Relaxed structures from a DFT study of Al(CH3CH(CH2)CH3)(CH3CH(CH3)O) adsorbed on Al-terminated γ-TiAl(110)

They can include metastable forms and reference structures, such as a clean host or a free molecule. Learned potentials proposed many of the starting structures, and made any amorphous part.

A slab (Al49C7H16OTi36), relaxed in rev-vdW-DF2 with the first 48 atoms held:
109
Lattice="12.1905 0 0 -4.0635 11.2331 0 0 0 27.5" pbc="T T F"
Al 0 1.404 6
Al 4.064 1.404 6
Al 8.127 1.404 6
Al 0 4.212 6
Al 4.064 4.212 6
Al 8.127 4.212 6
Al 0 7.021 6
Al 4.064 7.021 6
Al 8.127 7.021 6
Al 0 9.829 6
Al 4.064 9.829 6
Al 8.127 9.829 6
Ti 2.032 0 7.404
Ti 6.095 0 7.404
Ti 10.159 0 7.404
Ti 2.032 2.808 7.404
Ti 6.095 2.808 7.404
Ti 10.159 2.808 7.404
Ti -2.032 5.617 7.404
Ti 2.032 5.617 7.404
Ti 6.095 5.617 7.404
Ti -2.032 8.425 7.404
Ti 2.032 8.425 7.404
Ti 6.095 8.425 7.404
Al 0 1.404 8.808
Al 4.064 1.404 8.808
Al 8.127 1.404 8.808
Al 0 4.212 8.808
Al 4.064 4.212 8.808
Al 8.127 4.212 8.808
Al 0 7.021 8.808
Al 4.064 7.021 8.808
Al 8.127 7.021 8.808
Al 0 9.829 8.808
Al 4.064 9.829 8.808
Al 8.127 9.829 8.808
Ti 2.032 0 10.212
Ti 6.095 0 10.212
Ti 10.159 0 10.212
Ti 2.032 2.808 10.212
Ti 6.095 2.808 10.212
Ti 10.159 2.808 10.212
Ti -2.032 5.617 10.212
Ti 2.032 5.617 10.212
Ti 6.095 5.617 10.212
Ti -2.032 8.425 10.212
Ti 2.032 8.425 10.212
Ti 6.095 8.425 10.212
Al 0 1.395 11.64
Al 4.062 1.404 11.627
Al 8.131 1.408 11.637
Al -0.002 4.211 11.637
Al 4.062 4.204 11.629
Al 8.13 4.221 11.637
Al 0 7.017 11.626
Al 4.058 7.018 11.62
Al 8.126 7.029 11.635
Al 0 9.827 11.645
Al 4.059 9.844 11.628
Al 8.135 9.819 11.653
Ti 2.022 2.794 13.041
Ti 6.108 2.816 13.035
Ti 2.056 5.604 13.037
Ti 6.066 5.621 13.037
Ti 2.059 8.434 13.02
Ti 6.026 8.432 13.04
Ti 6.077 0.009 13.058
Ti 10.157 2.819 13.053
Ti 10.151 5.631 13.06
Ti -1.981 8.414 13.086
Ti -2.02 11.212 13.065
Ti 6.097 11.228 13.063
Al 4.077 1.432 14.332
Al 0.073 6.994 14.32
Al 8.056 7.024 14.324
Al -0.003 1.395 14.38
Al 8.124 1.412 14.364
Al 0.016 4.214 14.361
Al 4.061 4.202 14.357
Al 8.113 4.228 14.365
Al 4.047 7.018 14.368
Al 4.038 9.844 14.372
Al 8.087 9.807 14.373
Al 0.136 9.866 14.54
Al -1.927 8.455 15.774
O -0.507 9.568 16.291
H 10.127 5.603 16.74
H 1.579 11.209 16.968
H 3.205 0.894 17.182
H 0.048 6.831 17.341
H 8.451 7.465 17.3
C -2.644 7.573 17.416
H 1.901 9.521 17.45
C -0.181 10.107 17.608
C -2.025 6.185 17.683
C 1.304 10.416 17.682
H -2.129 11.051 17.814
C 3 0.08 17.895
C -0.555 6.296 18.096
H -0.099 5.303 18.232
H -2.51 8.215 18.309
H -0.42 9.303 18.324
H 8.322 5.274 18.415
C 9.369 5.402 18.731
H 1.566 10.757 18.694
H 3.187 0.455 18.913
H 9.799 4.401 18.897
H -0.459 6.844 19.049
H 9.366 5.935 19.696

A slab (Al49C7H16OTi36), relaxed in rev-vdW-DF2 with the first 48 atoms held:
109
Lattice="12.1905 0 0 -4.0635 11.2331 0 0 0 27.5" pbc="T T F"
Al 0 1.404 6
Al 4.064 1.404 6
Al 8.127 1.404 6
Al 0 4.212 6
Al 4.064 4.212 6
Al 8.127 4.212 6
Al 0 7.021 6
Al 4.064 7.021 6
Al 8.127 7.021 6
Al 0 9.829 6
Al 4.064 9.829 6
Al 8.127 9.829 6
Ti 2.032 0 7.404
Ti 6.095 0 7.404
Ti 10.159 0 7.404
Ti 2.032 2.808 7.404
Ti 6.095 2.808 7.404
Ti 10.159 2.808 7.404
Ti -2.032 5.617 7.404
Ti 2.032 5.617 7.404
Ti 6.095 5.617 7.404
Ti -2.032 8.425 7.404
Ti 2.032 8.425 7.404
Ti 6.095 8.425 7.404
Al 0 1.404 8.808
Al 4.064 1.404 8.808
Al 8.127 1.404 8.808
Al 0 4.212 8.808
Al 4.064 4.212 8.808
Al 8.127 4.212 8.808
Al 0 7.021 8.808
Al 4.064 7.021 8.808
Al 8.127 7.021 8.808
Al 0 9.829 8.808
Al 4.064 9.829 8.808
Al 8.127 9.829 8.808
Ti 2.032 0 10.212
Ti 6.095 0 10.212
Ti 10.159 0 10.212
Ti 2.032 2.808 10.212
Ti 6.095 2.808 10.212
Ti 10.159 2.808 10.212
Ti -2.032 5.617 10.212
Ti 2.032 5.617 10.212
Ti 6.095 5.617 10.212
Ti -2.032 8.425 10.212
Ti 2.032 8.425 10.212
Ti 6.095 8.425 10.212
Al -0.004 1.407 11.62
Al 4.06 1.396 11.635
Al 8.128 1.408 11.626
Al 0.002 4.225 11.628
Al 4.059 4.203 11.638
Al 8.129 4.211 11.636
Al 0.005 7.036 11.639
Al 4.063 7.015 11.629
Al 8.125 7.016 11.638
Al 4.066 9.831 11.644
Al 8.12 9.813 11.628
Al 0.01 9.839 11.653
Ti 2 2.807 13.037
Ti 10.189 2.82 13.037
Ti -2.022 5.627 13.046
Ti 2.026 5.633 13.041
Ti 6.094 5.59 13.043
Ti -2.101 11.226 13.039
Ti 6.123 11.225 13.02
Ti 6.146 0.011 13.088
Ti 6.083 2.792 13.059
Ti -2.037 8.434 13.064
Ti 2.057 8.448 13.066
Ti 6.072 8.412 13.058
Al 3.989 1.402 14.324
Al 8.202 1.431 14.319
Al 4.077 6.988 14.341
Al -0.014 1.405 14.368
Al 0.003 4.229 14.364
Al 4.038 4.196 14.362
Al 8.148 4.208 14.356
Al 0.004 7.042 14.375
Al 8.118 7.009 14.362
Al 8.096 9.813 14.371
Al -0.04 9.854 14.371
Al 4.202 9.794 14.54
Al 2.138 11.2 15.776
O 3.56 10.091 16.294
H 6.032 2.823 16.711
H 5.867 8.799 16.988
H 3.635 7.506 17.226
H 4.376 0.944 17.289
H 8.153 1.634 17.346
C 5.473 0.854 17.411
H 5.926 10.52 17.46
C 3.958 9.618 17.617
C 6.069 2.255 17.663
C 5.473 9.546 17.697
H 2.185 8.372 17.797
C 3.277 8.291 17.912
C 7.536 2.17 18.09
H 7.978 3.171 18.217
H 5.612 0.225 18.312
H 3.592 10.38 18.326
H 4.207 3.152 18.363
C 5.252 3.043 18.691
H 5.782 9.254 18.712
H 5.667 4.053 18.845
H 3.497 7.971 18.941
H 7.633 1.634 19.05
H 5.246 2.526 19.665

A slab (Al49C7H16OTi36), relaxed in rev-vdW-DF2 with the first 48 atoms held:
109
Lattice="12.1905 0 0 -4.0635 11.2331 0 0 0 27.5" pbc="T T F"
Al 0 1.404 6
Al 4.064 1.404 6
Al 8.127 1.404 6
Al 0 4.212 6
Al 4.064 4.212 6
Al 8.127 4.212 6
Al 0 7.021 6
Al 4.064 7.021 6
Al 8.127 7.021 6
Al 0 9.829 6
Al 4.064 9.829 6
Al 8.127 9.829 6
Ti 2.032 0 7.404
Ti 6.095 0 7.404
Ti 10.159 0 7.404
Ti 2.032 2.808 7.404
Ti 6.095 2.808 7.404
Ti 10.159 2.808 7.404
Ti -2.032 5.617 7.404
Ti 2.032 5.617 7.404
Ti 6.095 5.617 7.404
Ti -2.032 8.425 7.404
Ti 2.032 8.425 7.404
Ti 6.095 8.425 7.404
Al 0 1.404 8.808
Al 4.064 1.404 8.808
Al 8.127 1.404 8.808
Al 0 4.212 8.808
Al 4.064 4.212 8.808
Al 8.127 4.212 8.808
Al 0 7.021 8.808
Al 4.064 7.021 8.808
Al 8.127 7.021 8.808
Al 0 9.829 8.808
Al 4.064 9.829 8.808
Al 8.127 9.829 8.808
Ti 2.032 0 10.212
Ti 6.095 0 10.212
Ti 10.159 0 10.212
Ti 2.032 2.808 10.212
Ti 6.095 2.808 10.212
Ti 10.159 2.808 10.212
Ti -2.032 5.617 10.212
Ti 2.032 5.617 10.212
Ti 6.095 5.617 10.212
Ti -2.032 8.425 10.212
Ti 2.032 8.425 10.212
Ti 6.095 8.425 10.212
Al -0.002 1.407 11.631
Al 4.06 1.411 11.621
Al 8.124 1.395 11.635
Al 0.001 4.208 11.636
Al 4.066 4.225 11.631
Al 8.122 4.205 11.637
Al -0.002 7.013 11.634
Al 4.069 7.036 11.642
Al 8.126 7.018 11.629
Al -0.007 9.816 11.625
Al 4.073 9.836 11.648
Al 8.131 9.832 11.645
Ti 2.058 2.818 13.043
Ti 6.072 2.809 13.038
Ti 2.038 5.622 13.047
Ti 6.093 5.637 13.047
Ti 10.157 5.59 13.039
Ti -2.043 8.41 13.049
Ti -2.002 11.231 13.02
Ti 1.964 11.227 13.033
Ti 10.203 0.001 13.097
Ti 10.141 2.79 13.055
Ti 2.014 8.429 13.057
Ti 6.125 8.453 13.083
Al 0.06 1.429 14.33
Al 8.059 1.399 14.325
Al 8.147 6.99 14.34
Al 4.056 1.408 14.367
Al 0.013 4.205 14.36
Al 4.068 4.229 14.365
Al 8.108 4.197 14.363
Al -0.011 7.006 14.362
Al 4.059 7.042 14.373
Al -0.027 9.815 14.373
Al 4.006 9.845 14.351
Al 8.288 9.791 14.528
Al 6.207 11.105 15.783
O 7.678 10.056 16.297
H -2.566 8.264 17.002
H 3.426 10.641 16.996
H -2.014 10.816 17.035
H 8.949 1.469 17.275
C 9.333 0.445 17.448
H 5.168 8.886 17.448
H 8.016 7.729 17.573
C 8.303 9.88 17.603
H 0.846 0.713 17.707
C 8.824 8.459 17.734
C -2.803 10.931 17.795
C 4.104 10.761 17.869
H 10.045 0.54 18.292
C 4.596 9.365 18.262
H 7.499 10.041 18.34
H 3.756 8.699 18.511
H 6.931 1.125 18.694
H -2.955 8.301 18.743
H -2.346 10.829 18.791
C 7.333 0.146 18.994
H 5.253 9.421 19.147
H 2.421 10.731 19.269
H 7.951 0.297 19.895

A slab (Al49C7H16OTi36), relaxed in rev-vdW-DF2 with the first 48 atoms held:
109
Lattice="12.1905 0 0 -4.0635 11.2331 0 0 0 27.5" pbc="T T F"
Al 0 1.404 6
Al 4.064 1.404 6
Al 8.127 1.404 6
Al 0 4.212 6
Al 4.064 4.212 6
Al 8.127 4.212 6
Al 0 7.021 6
Al 4.064 7.021 6
Al 8.127 7.021 6
Al 0 9.829 6
Al 4.064 9.829 6
Al 8.127 9.829 6
Ti 2.032 0 7.404
Ti 6.095 0 7.404
Ti 10.159 0 7.404
Ti 2.032 2.808 7.404
Ti 6.095 2.808 7.404
Ti 10.159 2.808 7.404
Ti -2.032 5.617 7.404
Ti 2.032 5.617 7.404
Ti 6.095 5.617 7.404
Ti -2.032 8.425 7.404
Ti 2.032 8.425 7.404
Ti 6.095 8.425 7.404
Al 0 1.404 8.808
Al 4.064 1.404 8.808
Al 8.127 1.404 8.808
Al 0 4.212 8.808
Al 4.064 4.212 8.808
Al 8.127 4.212 8.808
Al 0 7.021 8.808
Al 4.064 7.021 8.808
Al 8.127 7.021 8.808
Al 0 9.829 8.808
Al 4.064 9.829 8.808
Al 8.127 9.829 8.808
Ti 2.032 0 10.212
Ti 6.095 0 10.212
Ti 10.159 0 10.212
Ti 2.032 2.808 10.212
Ti 6.095 2.808 10.212
Ti 10.159 2.808 10.212
Ti -2.032 5.617 10.212
Ti 2.032 5.617 10.212
Ti 6.095 5.617 10.212
Ti -2.032 8.425 10.212
Ti 2.032 8.425 10.212
Ti 6.095 8.425 10.212
Al -0.002 1.4 11.638
Al 4.069 1.42 11.639
Al 8.127 1.399 11.629
Al -0.007 4.196 11.628
Al 8.13 4.215 11.644
Al -0.004 7.024 11.62
Al 4.06 7.013 11.635
Al 8.128 7.024 11.626
Al 0.002 9.842 11.628
Al 4.059 9.82 11.637
Al 8.129 9.828 11.636
Al 4.074 4.223 11.653
Ti 2.042 0.011 13.045
Ti 6.089 0.016 13.041
Ti -2.004 5.608 13.021
Ti 1.962 5.609 13.039
Ti -2 8.437 13.036
Ti 1.999 8.423 13.037
Ti 6.093 11.207 13.044
Ti 2.028 2.818 13.064
Ti 6.12 2.832 13.065
Ti 10.134 2.796 13.06
Ti 6.146 5.629 13.087
Ti 6.083 8.409 13.059
Al 8.139 1.371 14.342
Al 3.988 7.02 14.324
Al 8.204 7.047 14.316
Al -0.009 1.393 14.362
Al 4.068 1.426 14.375
Al -0.03 4.197 14.371
Al 4.025 4.238 14.371
Al -0.014 7.022 14.368
Al 0.003 9.846 14.364
Al 4.038 9.813 14.362
Al 8.149 9.825 14.355
Al 8.26 4.178 14.54
Al 6.201 5.593 15.776
O 7.613 4.475 16.295
H 6.092 8.454 16.671
H 9.936 3.212 16.983
H 7.707 1.9 17.234
H 4.397 6.618 17.285
H 8.187 7.237 17.334
H 9.98 4.936 17.444
C 5.492 6.51 17.404
C 8.023 4.016 17.618
C 6.115 7.903 17.634
C 9.539 3.958 17.689
H 6.263 2.759 17.829
C 7.356 2.684 17.925
C 7.579 7.797 18.068
H 8.04 8.791 18.179
H 7.655 4.779 18.324
H 5.623 5.89 18.312
H 4.269 8.853 18.308
C 5.311 8.729 18.643
H 9.858 3.675 18.703
H 5.747 9.733 18.776
H 7.595 2.367 18.952
H 7.662 7.276 19.037
H 5.291 8.233 19.627

A slab (Al49C7H16OTi36), relaxed in rev-vdW-DF2 with the first 48 atoms held:
109
Lattice="12.1905 0 0 -4.0635 11.2331 0 0 0 27.5" pbc="T T F"
Al 0 1.404 6
Al 4.064 1.404 6
Al 8.127 1.404 6
Al 0 4.212 6
Al 4.064 4.212 6
Al 8.127 4.212 6
Al 0 7.021 6
Al 4.064 7.021 6
Al 8.127 7.021 6
Al 0 9.829 6
Al 4.064 9.829 6
Al 8.127 9.829 6
Ti 2.032 0 7.404
Ti 6.095 0 7.404
Ti 10.159 0 7.404
Ti 2.032 2.808 7.404
Ti 6.095 2.808 7.404
Ti 10.159 2.808 7.404
Ti -2.032 5.617 7.404
Ti 2.032 5.617 7.404
Ti 6.095 5.617 7.404
Ti -2.032 8.425 7.404
Ti 2.032 8.425 7.404
Ti 6.095 8.425 7.404
Al 0 1.404 8.808
Al 4.064 1.404 8.808
Al 8.127 1.404 8.808
Al 0 4.212 8.808
Al 4.064 4.212 8.808
Al 8.127 4.212 8.808
Al 0 7.021 8.808
Al 4.064 7.021 8.808
Al 8.127 7.021 8.808
Al 0 9.829 8.808
Al 4.064 9.829 8.808
Al 8.127 9.829 8.808
Ti 2.032 0 10.212
Ti 6.095 0 10.212
Ti 10.159 0 10.212
Ti 2.032 2.808 10.212
Ti 6.095 2.808 10.212
Ti 10.159 2.808 10.212
Ti -2.032 5.617 10.212
Ti 2.032 5.617 10.212
Ti 6.095 5.617 10.212
Ti -2.032 8.425 10.212
Ti 2.032 8.425 10.212
Ti 6.095 8.425 10.212
Al -0.004 1.402 11.645
Al 4.054 1.398 11.648
Al 8.134 1.417 11.625
Al 0.001 4.216 11.629
Al 4.058 4.197 11.643
Al 8.129 4.22 11.634
Al 0.005 7.028 11.637
Al 4.061 7.008 11.631
Al 8.126 7.025 11.636
Al 0.003 9.838 11.635
Al 4.066 9.823 11.621
Al 8.129 9.827 11.631
Ti 6.161 0.006 13.033
Ti 10.129 0.003 13.02
Ti 10.169 2.823 13.049
Ti -2.031 5.644 13.039
Ti 2.034 5.596 13.047
Ti 6.089 5.611 13.047
Ti 2.055 8.424 13.038
Ti 6.068 8.415 13.043
Ti 2.002 2.781 13.083
Ti 6.112 2.804 13.057
Ti -2.014 8.443 13.054
Ti -2.075 11.232 13.098
Al -0.02 4.244 14.34
Al 0.068 9.834 14.326
Al 8.067 9.804 14.33
Al 4.12 1.389 14.354
Al 8.154 1.418 14.372
Al 4.068 4.192 14.374
Al 8.138 4.228 14.362
Al 0.019 7.036 14.364
Al 4.059 7.005 14.365
Al 8.114 7.029 14.36
Al 4.071 9.826 14.367
Al -0.162 1.443 14.528
Al 1.916 0.125 15.785
O 0.447 1.177 16.296
H 10.106 0.512 17.009
H 4.688 0.593 17.02
H 10.756 3.037 17.019
H -0.826 9.757 17.271
H 2.937 2.338 17.476
C -1.217 10.777 17.451
C -0.18 1.363 17.601
H 0.196 3.5 17.594
C -0.642 2.803 17.748
H 7.191 10.558 17.678
C 10.883 0.356 17.774
C 4.005 0.463 17.888
H 0.612 1.159 18.34
C 3.505 1.854 18.289
H -1.934 10.67 18.29
H 4.341 2.52 18.55
H 1.177 10.095 18.709
H 10.422 0.467 18.767
H -1.046 2.966 18.758
C 0.771 11.071 19.014
H 2.842 1.788 19.169
H 5.679 0.486 19.3
H 0.147 10.911 19.91
